Relaxed point defects in Zr2N4C (P63/mmc)

Each is one defect in a periodic cell, named by the atoms that it adds and removes. Nearby atoms may have rearranged, and its site needn't be the most stable one. Unless it was free, the lattice is the bulk crystal's, which may come from another functional.

One interstitial He atom (C14HeN56Zr28), relaxed in r2SCAN with the lattice free:
99
Lattice="7.1085 6.1562 0 1.7771 -9.2342 0 0 0 -16.1065" pbc="T T T"
N 1.781 -5.13 -15.271
N 5.333 -5.125 -15.252
N 7.117 -2.041 -15.271
N 1.774 1.035 -15.271
N 5.337 1.033 -15.252
N 7.111 4.113 -15.252
N 3.557 -2.045 -15.25
Zr 1.78 -7.175 -14.799
Zr 3.557 -4.099 -14.781
Zr 7.111 -4.096 -14.782
Zr 1.779 -1.018 -14.781
Zr 5.336 -1.018 -14.781
Zr 3.557 2.058 -14.782
Zr 7.112 2.059 -14.782
N 1.78 -9.216 -13.313
N 3.547 -6.155 -13.313
N 1.779 -3.083 -13.313
N 5.345 -3.066 -13.313
N 3.548 0.014 -13.313
N 7.121 0.001 -13.313
N 5.334 3.085 -13.313
C 1.78 -9.215 -12.087
C 3.546 -6.155 -12.087
C 1.779 -3.084 -12.087
C 5.346 -3.066 -12.087
C 3.547 0.014 -12.087
C 7.122 0.001 -12.087
C 5.334 3.085 -12.087
N 1.78 -9.216 -10.861
N 3.547 -6.155 -10.861
N 1.779 -3.083 -10.861
N 5.345 -3.066 -10.861
N 3.548 0.014 -10.861
N 7.121 0.001 -10.861
N 5.334 3.085 -10.861
Zr 1.78 -7.175 -9.375
Zr 3.557 -4.099 -9.393
Zr 7.111 -4.096 -9.392
Zr 1.779 -1.018 -9.393
Zr 5.336 -1.018 -9.393
Zr 3.557 2.058 -9.392
Zr 7.112 2.059 -9.392
N 1.781 -5.13 -8.903
N 5.333 -5.125 -8.922
N 3.557 -2.045 -8.924
N 7.117 -2.041 -8.903
N 1.774 1.035 -8.903
N 5.337 1.033 -8.922
N 7.111 4.113 -8.922
N 1.78 -7.175 -7.154
N 3.559 -4.092 -7.219
N 7.107 -4.097 -7.219
N 1.784 -1.023 -7.219
N 5.329 -1.02 -7.219
N 3.559 2.055 -7.219
N 7.114 2.063 -7.219
Zr 1.781 -5.108 -6.731
Zr 5.333 -5.127 -6.736
Zr 7.098 -2.052 -6.731
Zr 3.557 -2.045 -6.741
Zr 1.792 1.024 -6.731
Zr 5.338 1.034 -6.736
Zr 7.109 4.114 -6.736
N 3.659 -6.089 -5.258
N 1.787 -3.084 -5.26
N 5.342 -3.059 -5.26
N 3.543 0.007 -5.26
N 7.009 0.065 -5.258
N 5.334 3.085 -5.26
N 7.113 6.045 -5.258
He 1.78 -7.175 -4.034
C 3.688 -6.073 -4.034
C 1.787 -3.084 -4.034
C 5.342 -3.059 -4.034
C 3.542 0.007 -4.034
C 6.98 0.082 -4.034
C 5.334 3.085 -4.034
C 7.112 6.012 -4.034
N 3.659 -6.089 -2.809
N 1.787 -3.084 -2.808
N 5.342 -3.059 -2.808
N 3.543 0.007 -2.808
N 7.009 0.065 -2.809
N 5.334 3.085 -2.807
N 7.113 6.045 -2.809
Zr 1.781 -5.108 -1.337
Zr 5.333 -5.127 -1.331
Zr 7.098 -2.052 -1.337
Zr 3.557 -2.045 -1.326
Zr 1.792 1.024 -1.337
Zr 5.338 1.034 -1.331
Zr 7.109 4.114 -1.331
N 1.78 -7.175 -0.913
N 3.559 -4.092 -0.848
N 7.107 -4.097 -0.848
N 1.784 -1.023 -0.848
N 5.329 -1.02 -0.848
N 3.559 2.055 -0.848
N 7.114 2.063 -0.848
